Relaxed surfaces of Ba4CuZn3Si19 (R3c)

Miller indices refer to the conventional cell with roughly a = 14.7 Å, c = 18.0 Å. A slab's termination, or an adsorbate's site, needn't be the most stable one. Unless it was free, the lattice is the bulk crystal's, which may come from another functional.

A (12-32) slab (24 Ba, 6 Cu, 114 Si and 18 Zn atoms), relaxed in r2SCAN with the first 54 atoms held:
162
Lattice="14.8134 0 0 0.1318 18.0072 0 0 0 28.1397" pbc="T T F"
Si 2.372 8.565 12.23
Si 12.793 17.598 12.151
Ba 11.218 10.727 12.344
Si 0.094 0.35 12.464
Zn 11.197 1.532 12.484
Si 0.141 2.72 12.459
Ba 0.169 6.053 12.513
Si 0.134 9.353 12.508
Zn 3.857 10.534 12.485
Si 0.163 11.724 12.537
Ba 0.235 15.057 12.513
Ba 3.745 1.335 12.62
Si 12.717 3.493 12.792
Si 2.41 12.494 12.848
Ba 9.471 4.501 13.326
Si 3.248 4.952 13.256
Si 11.898 13.959 13.308
Zn 5.675 4.537 13.548
Zn 9.445 13.541 13.547
Si 7.504 1.189 13.625
Si 7.614 10.119 13.599
Ba 5.597 13.734 13.579
Si 8.452 7.871 13.669
Si 6.786 16.962 13.653
Si 12.314 16.197 14.041
Si 12.248 7.12 14.092
Cu 2.915 7.162 14.075
Cu 2.981 16.166 14.075
Si 1.556 3.496 14.23
Si 13.598 12.547 14.322
Si 5.376 10.178 14.438
Si 9.751 1.229 14.454
Si 1.121 17.578 14.537
Si 14.106 8.534 14.631
Si 8.518 15.549 14.61
Si 6.72 6.503 14.687
Si 12.727 4.874 14.793
Si 2.438 13.962 14.791
Si 9.028 11.536 14.915
Si 6.125 2.603 14.99
Si 4.835 7.938 15.166
Si 10.301 7.919 15.185
Si 4.9 16.941 15.166
Si 10.367 16.965 15.155
Si 0.16 4.92 15.612
Si 1.056 7.134 15.561
Ba 2.13 10.351 15.566
Si 0.2 13.966 15.627
Si 14.172 16.24 15.553
Zn 1.972 1.544 15.673
Zn 13.147 10.549 15.673
Ba 12.938 1.511 15.865
Si 4.426 1.181 15.989
Si 10.72 10.137 15.968
Si 5.04 5.438 7.7
Ba 7.384 3.02 8.034
Ba 7.643 12.11 8.118
Si 9.853 0.816 8.442
Si 10.247 14.586 8.351
Si 5.228 9.644 8.549
Zn 11.195 16.755 8.517
Si 6.926 6.391 8.598
Ba 11.052 7.329 8.634
Zn 4.129 7.474 8.558
Si 7.277 8.642 8.599
Si 8.089 15.405 8.641
Ba 4.11 16.383 8.597
Si 7.975 17.678 8.648
Si 10.583 10.72 8.892
Si 4.443 1.814 9.004
Si 14.117 4.947 9.3
Si 0.142 7.159 9.407
Si 1.089 13.838 9.36
Si 0.275 16.045 9.405
Ba 2.127 10.599 9.482
Zn 12.875 10.604 9.532
Zn 2.174 1.522 9.603
Ba 12.91 1.784 9.561
Si 4.762 4.094 9.686
Si 4.866 13.206 9.733
Cu 10.454 12.86 9.789
Si 8.909 9.484 10.05
Si 6.137 0.509 10.067
Cu 10.247 4.195 10.071
Si 8.321 5.496 10.218
Si 12.865 16.184 10.21
Si 0.99 3.514 10.319
Si 2.354 7.188 10.252
Si 14.142 12.527 10.375
Si 6.762 14.499 10.401
Si 9.68 1.992 10.529
Si 5.329 11.003 10.5
Si 13.557 8.535 10.739
Si 1.621 17.466 10.695
Si 2.863 4.878 10.896
Si 12.285 4.95 10.863
Si 2.935 13.915 10.929
Si 12.243 13.933 10.859
Si 6.589 4.169 11.258
Si 8.534 13.097 11.272
Si 7.466 1.958 11.387
Zn 9.353 7.449 11.444
Si 7.561 10.943 11.374
Zn 5.802 16.512 11.454
Ba 9.524 16.533 11.496
Ba 5.58 7.567 11.676
Si 11.834 7.138 11.752
Si 3.349 16.117 11.777
Ba 3.876 4.822 16.438
Si 5.455 11.59 16.424
Si 9.721 2.548 16.491
Zn 11.199 4.512 16.627
Zn 3.968 13.525 16.647
Ba 11.165 13.562 16.602
Ba 7.512 0.048 16.705
Ba 7.628 9.1 16.71
Si 7.717 14.747 16.727
Si 7.466 3.34 16.824
Si 7.52 5.725 16.801
Si 7.696 12.372 16.772
Si 9.775 6.465 17.033
Si 5.467 15.514 16.983
Si 4.463 7.992 17.582
Si 10.787 17.012 17.561
Ba 2.126 16.525 17.655
Si 0.151 4.08 17.833
Si 0.895 1.849 17.888
Zn 2.015 7.547 17.869
Si 14.361 10.97 17.866
Si 0.324 13.178 17.884
Zn 13.206 16.578 17.888
Ba 13.129 7.735 18.011
Cu 10.456 10.116 18.329
Si 4.815 1.084 18.373
Cu 10.321 1.219 18.385
Si 4.978 10.197 18.356
Si 9.083 15.58 18.541
Si 12.773 4.293 18.591
Si 6.171 6.598 18.585
Si 2.545 13.368 18.663
Si 1.197 9.598 18.792
Si 14.053 0.568 18.948
Si 9.859 7.923 18.941
Si 2.867 11.128 18.868
Si 8.568 11.538 18.874
Si 2.878 2.228 19.015
Si 6.636 2.513 18.97
Si 1.647 5.465 18.963
Si 13.537 14.491 18.982
Si 5.34 16.808 19.034
Si 12.337 2.086 19.083
Si 12.342 11.123 19.065
Ba 9.639 4.287 19.582
Ba 5.733 13.48 19.646
Si 8.412 1.072 19.667
Zn 5.514 4.547 19.656
Si 7.685 8.048 19.65
Zn 9.719 13.508 19.694
Si 7.583 17.005 19.741
Si 6.846 10.227 19.87
Si 3.207 4.216 20.048
Si 12.063 13.165 20.067
